Relaxed point defects in Be2ZnS3 (Cmc21)

Each is one defect in a periodic cell, named by the atoms that it adds and removes. Nearby atoms may have rearranged, and its site needn't be the most stable one. Unless it was free, the lattice is the bulk crystal's, which may come from another functional.

S in place of one Be atom (Be23S37Zn12, charge -2), loosely relaxed in r2SCAN+rVV10:
72
Lattice="-10.6326 0 0 -5.3163 9.2139 0 0 0 -11.6519" pbc="T T T"
Zn -5.395 1.993 -11.646
S -8.101 1.715 -10.79
S -12.5 8.161 -9.577
S -1.951 2.109 -9.549
S -7.258 5.161 -9.539
S -3.449 5.177 -9.543
S -8.704 8.251 -9.538
S -5.257 1.855 -9.323
S -10.687 4.985 -9.326
S -5.313 8.031 -9.348
Be -7.175 1.005 -9.118
S -8.957 2.259 -8.981
Be -12.478 4.058 -8.754
Zn -5.352 4.086 -8.767
Be -14.136 7.129 -8.768
Be -7.112 7.115 -8.767
Zn -10.793 1.006 -8.656
Be -3.495 0.982 -8.728
Zn -10.62 7.204 -8.746
Be -8.903 4.226 -8.6
S -7.227 0.902 -6.627
S -3.41 0.932 -6.609
S -12.57 3.996 -6.626
S -14.058 7.083 -6.64
S -7.214 7.093 -6.627
S -8.754 4.095 -6.505
S -5.333 4.238 -6.449
S -10.618 7.309 -6.437
S -10.666 1.169 -6.341
Zn -5.358 1.97 -5.879
Be -12.431 8.206 -5.854
Be -8.798 2.049 -5.815
Be -1.83 2.058 -5.787
Zn -10.701 5.088 -5.791
Be -3.531 5.127 -5.845
Be -7.11 5.167 -5.803
Zn -5.317 8.145 -5.798
Be -8.818 8.196 -5.82
S -12.527 8.19 -3.765
S -8.712 2.118 -3.712
S -1.915 2.11 -3.692
S -7.197 5.209 -3.714
S -3.428 5.182 -3.721
S -8.722 8.253 -3.703
S -5.295 1.9 -3.584
S -10.677 4.954 -3.516
S -5.311 8.036 -3.506
Be -7.085 0.949 -3.028
Be -3.525 0.992 -2.908
Be -12.471 4.058 -2.902
Be -8.831 4.108 -2.92
Zn -5.327 4.114 -2.9
Be -14.148 7.128 -2.918
Be -7.112 7.147 -2.891
Zn -10.626 7.188 -2.875
Zn -10.618 1.076 -2.842
S -6.933 0.68 -1.039
S -8.726 4.106 -0.912
S -3.463 0.93 -0.805
S -12.582 3.998 -0.791
S -14.064 7.079 -0.806
S -7.189 7.107 -0.786
S -10.709 1.219 -0.613
S -5.342 4.235 -0.601
S -10.577 7.181 -0.58
Be -1.844 2 -0.067
Be -7.195 5.128 -0.066
Be -12.367 8.101 -0.07
Zn -10.585 4.937 -0.013
Be -3.537 5.128 -0.025
Be -8.816 8.187 -0.029
Zn -5.315 8.268 -0.031

S in place of one Be atom (Be23S37Zn12, charge -4), loosely relaxed in r2SCAN+rVV10:
72
Lattice="-10.6326 0 0 -5.3163 9.2139 0 0 0 -11.6519" pbc="T T T"
Be -3.513 5.114 -11.65
Zn -10.506 4.265 -11.514
S -9.432 2.457 -10.476
S -7.258 5.265 -9.694
S -1.978 2.125 -9.606
S -12.575 8.309 -9.553
S -8.718 8.265 -9.565
S -3.505 5.185 -9.531
S -5.238 1.8 -9.412
S -5.303 8.11 -9.374
S -10.716 5.044 -9.277
Be -8.886 3.888 -9.186
Zn -10.516 1.258 -8.928
Be -3.468 0.992 -8.806
Zn -5.531 4.015 -8.758
Be -12.498 4.091 -8.799
Be -14.157 7.152 -8.783
Zn -10.669 7.25 -8.772
Be -7.105 7.163 -8.829
Be -6.917 0.904 -8.526
S -7.876 2.572 -8.079
S -3.372 0.945 -6.663
S -12.606 4.016 -6.653
S -7.143 7.162 -6.68
S -10.565 1.279 -6.565
S -14.02 7.062 -6.637
S -7.029 0.661 -6.413
S -5.357 4.221 -6.44
S -10.574 7.301 -6.442
S -8.858 4.377 -6.324
Be -8.636 2.267 -6.202
Be -1.767 2.073 -5.904
Be -3.569 5.109 -5.86
Be -8.781 8.201 -5.859
Zn -5.247 8.271 -5.933
Zn -5.281 1.971 -5.81
Be -7.13 5.238 -5.811
Zn -10.809 5.145 -5.73
Be -12.341 8.033 -5.711
S -8.64 2.136 -3.835
S -1.91 2.107 -3.796
S -3.415 5.169 -3.729
S -7.118 5.266 -3.733
S -8.724 8.242 -3.734
S -5.257 8.04 -3.627
S -12.484 8.164 -3.642
S -5.295 1.891 -3.513
S -10.702 4.953 -3.473
Zn -10.542 1.104 -3.065
Be -8.781 4.11 -3.061
Be -7.135 0.971 -2.902
Be -3.505 0.979 -2.943
Be -12.464 4.034 -2.915
Zn -5.311 4.127 -2.887
Be -14.133 7.113 -2.915
Be -7.064 7.199 -2.944
Zn -10.59 7.144 -2.751
S -8.609 4.231 -1.088
S -7.302 0.87 -0.868
S -10.915 1.04 -0.891
S -7.186 7.165 -0.855
S -3.57 0.915 -0.842
S -12.603 3.942 -0.816
S -14.047 7.06 -0.803
S -5.306 4.233 -0.602
S -10.625 7.174 -0.497
Be -7.133 5.217 -0.154
Zn -5.51 1.947 -0.068
Be -1.921 1.95 -0.118
Be -12.364 8.226 -0.084
Be -8.876 8.171 -0.061
Zn -5.287 8.217 -0.045

S in place of one Be atom (Be23S37Zn12, charge -1, atomic moments summing to 0.7 μB), loosely relaxed in r2SCAN+rVV10:
72
Lattice="-10.6326 0 0 -5.3163 9.2139 0 0 0 -11.6519" pbc="T T T"
S -8.023 1.803 -10.766
S -12.532 8.166 -9.568
S -1.955 2.104 -9.542
S -7.271 5.152 -9.545
S -3.457 5.161 -9.548
S -8.719 8.249 -9.544
S -5.33 8 -9.353
S -5.315 1.848 -9.346
S -10.709 4.996 -9.341
S -9.012 2.262 -9.044
Be -7.194 0.949 -8.931
Zn -5.36 4.092 -8.765
Be -14.158 7.104 -8.759
Be -7.134 7.104 -8.764
Be -3.523 0.974 -8.74
Be -12.488 4.058 -8.746
Zn -10.63 7.207 -8.747
Zn -10.838 0.944 -8.635
Be -8.928 4.25 -8.616
S -7.242 0.92 -6.651
S -3.423 0.94 -6.621
S -12.571 3.993 -6.624
S -14.068 7.079 -6.639
S -7.226 7.093 -6.632
S -8.762 4.085 -6.53
S -5.339 4.243 -6.455
S -10.631 7.315 -6.444
S -10.669 1.157 -6.347
Zn -5.354 1.991 -5.876
Be -12.445 8.2 -5.865
Be -8.821 2.06 -5.82
Be -1.83 2.057 -5.787
Zn -10.706 5.09 -5.796
Be -3.53 5.122 -5.843
Be -7.118 5.166 -5.812
Zn -5.326 8.13 -5.787
Be -8.828 8.201 -5.83
S -12.532 8.213 -3.767
S -8.704 2.132 -3.721
S -1.881 2.099 -3.682
S -7.195 5.209 -3.72
S -3.418 5.178 -3.722
S -8.717 8.252 -3.714
S -5.288 1.895 -3.577
S -10.669 4.961 -3.521
S -5.308 8.045 -3.493
Be -7.088 0.97 -3.039
Be -3.501 0.987 -2.927
Be -12.459 4.055 -2.904
Be -8.828 4.119 -2.924
Zn -5.321 4.122 -2.911
Be -14.145 7.124 -2.926
Be -7.111 7.146 -2.9
Zn -10.626 7.198 -2.899
Zn -10.575 1.08 -2.81
S -6.999 0.739 -1.005
S -8.74 4.116 -0.904
S -3.391 0.919 -0.816
S -12.562 3.987 -0.79
S -14.05 7.063 -0.812
S -7.183 7.097 -0.79
S -5.338 4.212 -0.604
S -10.589 7.233 -0.596
S -10.592 1.203 -0.547
Be -7.188 5.121 -0.067
Be -12.384 8.114 -0.064
Zn -5.292 1.961 -0.034
Be -1.772 2.011 -0.037
Zn -10.601 4.99 -0.025
Be -3.53 5.108 -0.029
Be -8.805 8.18 -0.029
Zn -5.304 8.218 -0.033

S in place of one Be atom (Be23S37Zn12, charge -3, atomic moments summing to 0.7 μB), loosely relaxed in r2SCAN+rVV10:
72
Lattice="-10.6326 0 0 -5.3163 9.2139 0 0 0 -11.6519" pbc="T T T"
S -9.252 2.198 -10.469
S -7.247 5.2 -9.675
S -1.941 2.103 -9.589
S -8.719 8.249 -9.558
S -3.465 5.181 -9.541
S -12.535 8.264 -9.546
S -5.256 1.83 -9.378
S -10.685 4.97 -9.372
S -5.311 8.051 -9.367
Be -8.894 3.867 -9.344
Zn -10.498 1.171 -8.886
Be -3.471 0.992 -8.79
Be -12.48 4.049 -8.805
Zn -5.423 4.069 -8.784
Be -14.146 7.143 -8.773
Be -7.118 7.124 -8.805
Zn -10.637 7.18 -8.761
Be -6.911 0.879 -8.53
S -8.151 2.384 -8.212
S -3.382 0.945 -6.656
S -12.583 4.014 -6.661
S -7.171 7.131 -6.665
S -14.028 7.072 -6.638
S -10.619 1.224 -6.502
S -5.366 4.229 -6.463
S -7.018 0.73 -6.416
S -8.821 4.309 -6.357
S -10.587 7.296 -6.448
Be -8.711 2.208 -6.147
Be -1.784 2.066 -5.878
Be -3.558 5.112 -5.874
Be -8.79 8.202 -5.861
Zn -5.28 8.218 -5.894
Zn -5.253 2.006 -5.796
Be -7.141 5.215 -5.787
Zn -10.756 5.125 -5.745
Be -12.36 8.068 -5.741
S -8.656 2.136 -3.812
S -1.905 2.114 -3.764
S -7.145 5.247 -3.701
S -3.425 5.177 -3.738
S -12.507 8.176 -3.672
S -8.713 8.26 -3.734
S -5.277 8.051 -3.587
S -5.29 1.895 -3.511
S -10.695 4.959 -3.475
Zn -10.547 1.114 -3.011
Be -8.801 4.096 -3.001
Be -7.122 0.969 -2.926
Be -3.501 0.996 -2.928
Be -12.475 4.05 -2.918
Zn -5.312 4.125 -2.894
Be -14.145 7.119 -2.917
Zn -10.593 7.177 -2.856
Be -7.076 7.187 -2.934
S -8.693 4.165 -0.988
S -7.249 0.861 -0.899
S -3.521 0.947 -0.819
S -10.827 1.128 -0.799
S -12.586 3.994 -0.809
S -14.06 7.077 -0.801
S -7.191 7.153 -0.838
S -5.321 4.227 -0.606
S -10.621 7.27 -0.568
Be -1.876 2.007 -0.081
Zn -10.589 4.966 -0.062
Be -7.15 5.184 -0.143
Be -12.413 8.241 -0.068
Zn -5.49 1.948 -0.045
Be -3.531 5.125 -0.016
Be -8.824 8.206 -0.042
Zn -5.304 8.242 -0.034

Zn in place of one S atom (Be24S35Zn13, charge +2), relaxed in r2SCAN+rVV10:
72
Lattice="-10.6326 0 0 -5.3163 9.2139 0 0 0 -11.6519" pbc="T T T"
S -8.694 2.141 -9.535
S -1.922 2.125 -9.537
S -7.215 5.184 -9.539
S -3.401 5.194 -9.539
S -12.531 8.26 -9.537
S -8.725 8.269 -9.537
S -5.32 1.898 -9.341
S -10.633 4.963 -9.334
S -5.322 7.997 -9.334
Zn -10.619 1.025 -9.176
Be -7.108 0.992 -8.775
Be -3.531 0.992 -8.775
Be -12.436 4.086 -8.772
Be -8.826 4.089 -8.77
Zn -5.307 4.138 -8.755
Be -14.12 7.133 -8.772
Be -7.154 7.133 -8.767
Zn -10.627 7.206 -8.75
S -7.228 0.923 -6.633
S -3.421 0.932 -6.636
S -12.509 4.019 -6.631
S -8.741 4.027 -6.631
S -14.01 7.089 -6.64
S -7.265 7.085 -6.64
Zn -10.641 1.167 -6.454
S -5.312 4.251 -6.433
S -10.629 7.317 -6.43
Zn -5.322 2.01 -5.809
Zn -10.631 5.102 -5.776
Be -7.121 5.146 -5.819
Be -3.513 5.141 -5.809
Zn -5.32 7.801 -5.759
Be -12.414 8.197 -5.787
Be -8.844 8.195 -5.79
Be -2.208 2.248 -5.706
Be -8.404 2.266 -5.707
S -8.717 2.136 -3.706
S -1.91 2.121 -3.702
S -7.214 5.19 -3.713
S -3.408 5.201 -3.707
S -12.531 8.258 -3.699
S -8.727 8.267 -3.699
S -5.322 1.895 -3.514
S -10.636 4.969 -3.499
S -5.324 8.045 -3.518
Be -7.11 0.984 -2.899
Be -3.533 0.982 -2.896
Zn -10.626 1.06 -2.916
Be -12.442 4.101 -2.899
Be -8.829 4.103 -2.899
Zn -5.311 4.137 -2.889
Be -14.128 7.144 -2.905
Be -7.149 7.14 -2.906
Zn -10.627 7.209 -2.88
S -7.227 0.945 -0.797
S -3.422 0.955 -0.796
S -12.544 4.023 -0.797
S -8.733 4.033 -0.797
S -14.046 7.1 -0.799
S -7.237 7.087 -0.798
S -10.631 1.179 -0.608
S -5.313 4.253 -0.594
S -10.632 7.324 -0.585
Zn -5.327 2.013 -0.007
Be -8.805 2.083 -0.039
Be -1.825 2.082 -0.038
Zn -10.64 5.083 0.001
Be -7.12 5.142 -0.011
Be -3.509 5.143 -0.013
Zn -5.329 8.124 -0.032
Be -12.438 8.214 -0.009
Be -8.828 8.214 -0.009

Zn in place of one S atom (Be24S35Zn13, charge +4), relaxed in r2SCAN+rVV10:
72
Lattice="-10.6326 0 0 -5.3163 9.2139 0 0 0 -11.6519" pbc="T T T"
Zn -5.322 2.014 -11.622
Be -12.434 8.219 -11.627
Be -8.823 8.219 -11.627
Zn -10.595 0.894 -9.729
S -8.696 2.179 -9.504
S -1.892 2.152 -9.467
S -7.163 5.226 -9.543
S -3.457 5.236 -9.544
S -12.542 8.278 -9.503
S -8.71 8.29 -9.501
S -5.313 1.899 -9.298
S -10.637 5.02 -9.338
S -5.323 7.956 -9.315
Be -12.554 4.203 -8.814
Be -8.717 4.199 -8.821
Be -7.094 0.986 -8.709
Be -3.542 0.982 -8.693
Zn -5.308 4.128 -8.714
Be -14.117 7.157 -8.732
Be -7.157 7.155 -8.732
Zn -10.623 7.311 -8.685
Zn -10.644 2.966 -8.018
S -7.258 0.904 -6.599
S -3.395 0.919 -6.587
S -8.869 3.945 -6.636
S -12.46 3.979 -6.614
S -14.009 7.073 -6.611
S -7.288 7.052 -6.613
S -5.318 4.219 -6.402
S -10.632 7.342 -6.389
Zn -5.334 1.96 -5.761
Be -7.052 5.175 -5.76
Be -3.55 5.16 -5.772
Zn -10.65 5.195 -5.653
Zn -5.333 7.67 -5.696
Be -12.43 8.193 -5.733
Be -8.839 8.192 -5.726
Be -8.377 2.236 -5.639
Be -2.266 2.245 -5.622
S -8.705 2.129 -3.663
S -1.904 2.114 -3.656
S -7.217 5.172 -3.7
S -3.401 5.187 -3.697
S -12.528 8.253 -3.66
S -8.728 8.261 -3.655
S -5.316 1.88 -3.474
S -5.323 8.021 -3.488
S -10.634 4.968 -3.428
Zn -10.613 1.033 -2.995
Be -7.101 0.976 -2.858
Be -3.53 0.976 -2.853
Be -12.445 4.089 -2.874
Be -8.825 4.089 -2.877
Zn -5.304 4.121 -2.874
Be -14.116 7.134 -2.888
Be -7.157 7.131 -2.887
Zn -10.628 7.219 -2.831
S -7.219 0.947 -0.754
S -12.548 4.021 -0.772
S -8.729 4.038 -0.777
S -14.015 7.087 -0.79
S -7.261 7.074 -0.789
S -3.416 0.959 -0.746
S -10.623 1.146 -0.582
S -5.312 4.244 -0.583
S -10.628 7.337 -0.534
Be -8.788 2.099 -0.077
Be -1.819 2.092 -0.071
Zn -10.644 5.092 -0.064
Zn -5.324 7.999 -0.052
Be -7.104 5.141 -0.021
Be -3.521 5.142 -0.021

Zn in place of one S atom (Be24S35Zn13, charge -2), relaxed in r2SCAN+rVV10:
72
Lattice="-10.6326 0 0 -5.3163 9.2139 0 0 0 -11.6519" pbc="T T T"
Zn -5.328 1.998 -11.61
Zn -10.619 5.035 -11.604
Be -3.486 5.14 -11.622
Be -12.439 8.182 -11.632
Be -8.822 8.178 -11.642
S -1.889 2.026 -9.557
S -8.694 2.087 -9.569
S -7.194 5.144 -9.537
S -3.355 5.134 -9.495
S -12.524 8.218 -9.508
S -8.74 8.219 -9.521
S -5.302 7.914 -9.449
S -5.317 1.868 -9.305
S -10.612 4.893 -9.291
Be -7.116 7.102 -8.773
Be -7.15 0.987 -8.73
Be -3.503 0.972 -8.747
Be -12.41 3.936 -8.728
Be -8.78 3.999 -8.721
Zn -5.284 4.116 -8.714
Be -14.143 7.09 -8.702
Zn -10.635 7.144 -8.697
Zn -10.595 0.878 -8.611
S -7.28 7.093 -6.665
S -7.262 0.944 -6.602
S -3.559 0.893 -6.602
S -12.458 3.81 -6.584
S -8.537 4.168 -6.605
S -14.13 7.11 -6.606
Zn -10.557 1.841 -6.513
S -5.24 4.246 -6.401
S -10.706 7.238 -6.392
Zn -5.86 8.827 -6.252
Zn -5.4 2.001 -5.78
Zn -10.564 4.956 -5.805
Be -6.985 5.247 -5.799
Be -3.465 5.172 -5.811
Be -8.906 8.143 -5.836
Be -12.52 8.189 -5.831
Be -8.638 2.301 -5.713
Be -2.04 1.849 -5.573
Zn -10.66 1.122 -4.169
S -7.176 5.229 -3.681
S -3.382 5.227 -3.689
S -12.521 8.258 -3.694
S -8.733 8.254 -3.707
S -8.6 2.178 -3.615
S -5.303 8.059 -3.585
S -5.326 1.881 -3.465
S -2.053 2.16 -3.545
S -10.621 4.93 -3.488
Be -7.111 0.988 -2.857
Be -12.456 4.097 -2.853
Be -8.782 4.085 -2.87
Zn -5.284 4.141 -2.898
Be -14.184 7.198 -2.935
Zn -10.626 7.182 -2.904
Be -7.055 7.208 -2.938
Be -3.557 0.961 -2.836
S -7.208 0.913 -0.756
S -8.704 4.033 -0.765
S -14.042 7.085 -0.792
S -7.22 7.089 -0.802
S -3.436 0.921 -0.742
S -10.615 1.214 -0.715
S -12.537 4.012 -0.747
S -5.29 4.241 -0.58
S -10.629 7.279 -0.581
Zn -5.316 8.253 -0.098
Be -8.861 2.029 -0.012
Be -1.74 2.011 -0.013
Be -7.099 5.149 0

Zn in place of one S atom (Be24S35Zn13, charge -4), relaxed in r2SCAN+rVV10:
72
Lattice="-10.6326 0 0 -5.3163 9.2139 0 0 0 -11.6519" pbc="T T T"
Zn -5.322 2.011 -11.618
Zn -10.642 5.07 -11.597
Be -7.124 5.162 -11.63
Be -3.509 5.162 -11.634
Be -12.407 8.196 -11.626
Be -8.848 8.197 -11.629
S -8.668 2.131 -9.592
S -1.929 2.114 -9.58
S -7.215 5.2 -9.527
S -3.415 5.215 -9.532
S -12.496 8.249 -9.511
S -8.755 8.259 -9.514
S -5.32 8.012 -9.442
S -5.311 1.923 -9.321
S -10.642 4.937 -9.295
Be -7.127 1.024 -8.732
Be -3.494 1.021 -8.73
Be -12.486 4.032 -8.721
Be -8.803 4.029 -8.712
Zn -5.311 4.166 -8.683
Be -14.167 7.174 -8.735
Be -7.107 7.168 -8.739
Zn -10.597 1.014 -8.563
Zn -10.62 7.168 -8.581
S -12.791 4.094 -6.669
S -8.553 4.104 -6.651
S -7.13 0.96 -6.624
S -3.494 0.951 -6.627
S -14.089 7.203 -6.631
S -7.215 7.158 -6.637
Zn -10.624 1.499 -6.393
S -5.332 4.328 -6.38
S -10.642 7.228 -6.33
Be -12.388 8.222 -5.862
Be -8.882 8.209 -5.865
Zn -5.378 8.483 -5.939
Zn -5.308 2.049 -5.811
Be -8.651 2.126 -5.798
Be -1.976 2.144 -5.806
Be -7.11 5.263 -5.839
Be -3.558 5.285 -5.846
Zn -10.662 3.724 -5.688
Zn -10.587 1.002 -4.145
S -7.235 5.216 -3.688
S -3.388 5.221 -3.691
S -12.526 8.259 -3.7
S -8.717 8.272 -3.704
S -2.032 2.146 -3.628
S -8.557 2.174 -3.612
S -10.639 4.862 -3.57
S -5.308 1.901 -3.48
S -5.311 7.936 -3.384
Zn -10.615 7.126 -3.028
Be -7.088 1.001 -2.868
Be -3.53 1.002 -2.873
Be -12.454 4.047 -2.886
Be -8.815 4.058 -2.879
Zn -5.31 4.166 -2.932
Be -14.155 7.144 -2.886
Be -7.105 7.151 -2.891
S -7.202 0.927 -0.761
S -3.433 0.94 -0.759
S -12.556 4.037 -0.765
S -8.727 4.053 -0.765
S -14.023 7.107 -0.759
S -7.25 7.097 -0.761
S -10.625 1.24 -0.709
S -5.316 4.26 -0.599
S -10.628 7.292 -0.638
Zn -5.323 8.27 -0.096
Be -8.859 2.053 -0.013
Be -1.76 2.053 -0.006

Zn in place of one S atom (Be24S35Zn13, charge +3, atomic moments summing to 0.5 μB), relaxed in r2SCAN+rVV10:
72
Lattice="-10.6326 0 0 -5.3163 9.2139 0 0 0 -11.6519" pbc="T T T"
Be -8.823 8.221 -11.651
Zn -5.324 2.013 -11.645
Be -12.438 8.221 -11.649
S -1.916 2.139 -9.523
S -8.698 2.151 -9.529
S -7.201 5.191 -9.54
S -3.415 5.204 -9.54
S -12.535 8.268 -9.524
S -8.717 8.278 -9.525
Zn -10.619 0.956 -9.322
S -5.316 1.897 -9.327
S -10.632 4.974 -9.331
S -5.323 7.96 -9.332
Be -7.104 0.993 -8.756
Be -3.532 0.992 -8.753
Be -12.459 4.127 -8.821
Be -8.805 4.122 -8.818
Zn -5.306 4.133 -8.754
Be -14.114 7.135 -8.762
Be -7.16 7.133 -8.759
Zn -10.623 7.231 -8.746
Zn -10.663 2.461 -7.19
S -7.241 0.929 -6.624
S -3.4 0.94 -6.623
S -12.477 4.016 -6.631
S -8.797 4.01 -6.635
S -14.006 7.088 -6.629
S -7.275 7.074 -6.63
S -5.312 4.248 -6.426
S -10.627 7.367 -6.428
Zn -5.322 1.999 -5.795
Be -7.074 5.174 -5.777
Be -3.565 5.184 -5.767
Be -12.423 8.216 -5.763
Be -8.833 8.213 -5.763
Be -8.389 2.246 -5.664
Be -2.238 2.242 -5.654
Zn -10.636 5.218 -5.704
Zn -5.325 7.728 -5.727
S -8.712 2.142 -3.685
S -1.908 2.13 -3.68
S -7.212 5.19 -3.704
S -3.408 5.205 -3.698
S -12.527 8.262 -3.683
S -8.724 8.273 -3.683
S -5.318 1.899 -3.505
S -10.634 4.983 -3.469
S -5.321 8.05 -3.513
Be -7.104 0.988 -2.884
Be -3.533 0.988 -2.879
Zn -10.624 1.062 -2.938
Be -12.44 4.103 -2.886
Be -8.826 4.103 -2.887
Zn -5.309 4.134 -2.875
Be -7.146 7.147 -2.897
Be -14.125 7.153 -2.892
Zn -10.623 7.231 -2.856
S -7.222 0.951 -0.783
S -3.419 0.962 -0.778
S -12.542 4.028 -0.787
S -8.733 4.038 -0.789
S -14.041 7.102 -0.791
S -7.246 7.082 -0.797
S -10.627 1.167 -0.601
S -5.311 4.25 -0.586
S -10.63 7.336 -0.566
Be -8.804 2.087 -0.061
Be -1.816 2.086 -0.058
Zn -10.64 5.095 -0.016
Be -7.114 5.142 -0.016
Be -3.511 5.147 -0.018
Zn -5.337 8.093 -0.041

Be in place of one S atom (Be25S35Zn12, charge +4), relaxed in r2SCAN+rVV10:
72
Lattice="-10.6326 0 0 -5.3163 9.2139 0 0 0 -11.6519" pbc="T T T"
Zn -5.328 1.977 -11.638
Be -12.451 8.181 -11.635
Be -8.808 8.182 -11.637
S -8.68 2.093 -9.549
S -1.941 2.075 -9.542
S -7.172 5.174 -9.536
S -3.437 5.187 -9.539
S -12.542 8.224 -9.511
S -8.701 8.239 -9.513
Zn -10.623 0.984 -9.347
S -5.321 1.85 -9.317
S -10.635 4.927 -9.32
S -5.318 7.971 -9.301
Be -12.56 4.021 -8.9
Be -8.708 4.029 -8.895
Be -7.107 0.955 -8.754
Zn -10.615 7.26 -8.751
Be -3.537 0.954 -8.749
Zn -5.299 4.075 -8.744
Be -14.129 7.117 -8.745
Be -7.136 7.116 -8.744
Be -10.639 4.127 -7.503
S -7.272 0.905 -6.62
S -3.397 0.922 -6.614
S -12.435 3.944 -6.629
S -8.841 3.96 -6.638
S -14.001 7.065 -6.618
S -7.273 7.061 -6.619
S -5.313 4.216 -6.42
S -10.628 7.367 -6.427
Zn -5.341 1.955 -5.785
Be -7.057 5.185 -5.773
Be -3.564 5.178 -5.773
Be -8.442 2.189 -5.657
Zn -5.321 7.674 -5.699
Be -12.443 8.207 -5.745
Be -8.818 8.205 -5.745
Be -2.197 2.172 -5.638
Zn -10.658 5.364 -5.453
S -8.723 2.095 -3.683
S -1.895 2.074 -3.671
S -7.211 5.149 -3.706
S -3.399 5.161 -3.706
S -12.526 8.218 -3.672
S -8.724 8.228 -3.671
S -5.32 1.85 -3.502
S -5.318 7.996 -3.495
S -10.635 4.938 -3.323
Be -7.104 0.947 -2.878
Be -3.536 0.945 -2.874
Zn -10.612 0.999 -2.91
Be -12.479 4.032 -2.862
Be -8.789 4.039 -2.865
Zn -5.298 4.082 -2.876
Be -14.124 7.107 -2.878
Be -7.143 7.105 -2.881
Zn -10.622 7.244 -2.793
S -7.214 0.898 -0.785
S -3.436 0.909 -0.781
S -12.574 3.963 -0.765
S -8.704 3.981 -0.768
S -7.242 7.045 -0.785
S -14.036 7.056 -0.782
S -10.63 1.119 -0.58
S -5.313 4.209 -0.587
S -10.629 7.29 -0.504
Zn -10.644 5.034 -0.2
Be -8.79 2.021 -0.049
Be -1.839 2.015 -0.044
Be -7.094 5.114 -0.011
Be -3.531 5.113 -0.014
Zn -5.325 8.042 -0.016

Be in place of one S atom (Be25S35Zn12, charge -4), relaxed in r2SCAN+rVV10:
72
Lattice="-10.6326 0 0 -5.3163 9.2139 0 0 0 -11.6519" pbc="T T T"
Be -8.877 2.049 -11.638
Zn -5.322 2.01 -11.618
Be -1.747 2.052 -11.636
Zn -10.641 5.073 -11.605
Be -7.123 5.166 -11.636
Be -3.509 5.166 -11.64
Be -12.411 8.196 -11.635
Be -8.845 8.198 -11.637
S -8.703 2.125 -9.553
S -1.908 2.114 -9.549
S -7.207 5.211 -9.53
S -3.418 5.227 -9.535
S -12.496 8.254 -9.519
S -8.749 8.267 -9.52
S -5.317 8.068 -9.393
S -5.315 1.927 -9.317
S -10.64 4.948 -9.304
Be -7.135 1.026 -8.734
Be -3.493 1.027 -8.731
Be -12.486 4.043 -8.722
Be -8.796 4.042 -8.716
Zn -5.308 4.173 -8.683
Be -14.168 7.186 -8.735
Be -7.099 7.181 -8.735
Zn -10.618 7.18 -8.595
Zn -10.61 1.075 -8.336
S -12.768 4.078 -6.669
S -8.551 4.097 -6.656
S -7.151 0.953 -6.624
S -3.487 0.951 -6.622
S -14.086 7.202 -6.631
S -7.199 7.173 -6.63
S -5.324 4.326 -6.377
Be -10.635 1.483 -6.297
S -10.637 7.228 -6.342
Zn -5.352 8.598 -6.063
Be -12.383 8.212 -5.865
Be -8.881 8.205 -5.867
Zn -5.32 2.044 -5.81
Be -8.739 2.067 -5.837
Be -1.903 2.08 -5.831
Zn -10.65 3.586 -5.757
Be -7.106 5.267 -5.831
Be -3.54 5.279 -5.839
Zn -10.596 1.021 -4.213
S -7.235 5.218 -3.684
S -3.386 5.224 -3.686
S -12.526 8.254 -3.7
S -8.727 8.264 -3.701
S -2.035 2.134 -3.632
S -8.565 2.161 -3.627
S -10.64 4.831 -3.606
S -5.313 1.893 -3.479
S -5.315 7.97 -3.429
Zn -10.625 7.089 -3.044
Be -7.097 0.993 -2.868
Be -3.532 0.993 -2.872
Be -12.447 4.039 -2.894
Be -8.825 4.046 -2.889
Zn -5.308 4.162 -2.936
Be -14.173 7.162 -2.898
Be -7.093 7.167 -2.901
S -7.212 0.932 -0.754
S -3.428 0.944 -0.754
S -12.555 4.034 -0.765
S -8.725 4.047 -0.764
S -14.037 7.114 -0.763
S -7.235 7.105 -0.763
S -10.626 1.236 -0.704
S -10.628 7.292 -0.652
S -5.315 4.261 -0.6
Zn -5.322 8.28 -0.045

Be in place of one S atom (Be25S35Zn12, charge +3, atomic moments summing to 0.4 μB), relaxed in r2SCAN+rVV10:
72
Lattice="-10.6326 0 0 -5.3163 9.2139 0 0 0 -11.6519" pbc="T T T"
Be -12.444 8.177 -11.642
Be -8.816 8.177 -11.643
Zn -5.322 8.151 -11.613
S -8.67 2.098 -9.568
S -1.948 2.082 -9.564
S -7.162 5.212 -9.545
S -3.453 5.224 -9.547
S -12.524 8.222 -9.517
S -8.73 8.232 -9.516
S -5.32 1.872 -9.336
S -10.637 4.859 -9.266
S -5.32 8.121 -9.255
Be -12.589 4.032 -8.881
Be -8.678 4.036 -8.876
Be -7.1 0.962 -8.769
Be -3.541 0.961 -8.766
Zn -5.302 4.097 -8.752
Be -14.154 7.167 -8.75
Zn -10.62 1.149 -8.735
Zn -10.626 7.199 -8.718
Be -7.117 7.164 -8.749
Be -10.636 3.462 -7.585
S -7.245 0.895 -6.63
S -3.406 0.907 -6.629
S -12.459 3.95 -6.644
S -8.807 3.956 -6.648
S -14.006 7.074 -6.622
S -7.274 7.062 -6.623
S -5.311 4.22 -6.422
S -10.629 7.327 -6.41
Zn -5.33 1.965 -5.791
Be -7.062 5.181 -5.772
Be -3.567 5.186 -5.769
Be -12.428 8.193 -5.752
Be -8.832 8.191 -5.753
Be -8.462 2.172 -5.701
Be -2.168 2.164 -5.693
Zn -5.325 7.715 -5.714
Zn -10.639 5.214 -5.626
S -8.717 2.098 -3.707
S -1.902 2.081 -3.702
S -7.207 5.159 -3.7
S -3.404 5.174 -3.7
S -12.527 8.222 -3.67
S -8.728 8.229 -3.67
S -5.319 1.861 -3.508
S -5.321 8.021 -3.506
S -10.634 4.939 -3.422
Zn -10.618 1.034 -2.916
Be -7.107 0.954 -2.888
Be -3.532 0.951 -2.886
Be -12.457 4.046 -2.887
Be -8.81 4.05 -2.886
Zn -5.299 4.091 -2.88
Be -14.136 7.125 -2.876
Be -7.135 7.121 -2.878
Zn -10.627 7.204 -2.82
S -7.214 0.904 -0.79
S -3.432 0.913 -0.789
S -12.568 3.983 -0.782
S -8.714 4 -0.781
S -14.064 7.085 -0.772
S -7.21 7.075 -0.773
S -10.629 1.162 -0.618
S -5.314 4.216 -0.591
S -10.629 7.265 -0.522
Be -8.807 2.03 -0.052
Zn -10.647 5.012 -0.074
Zn -5.325 1.981 -0.002
Be -1.822 2.026 -0.049
Be -7.098 5.131 -0.024
Be -3.531 5.13 -0.025
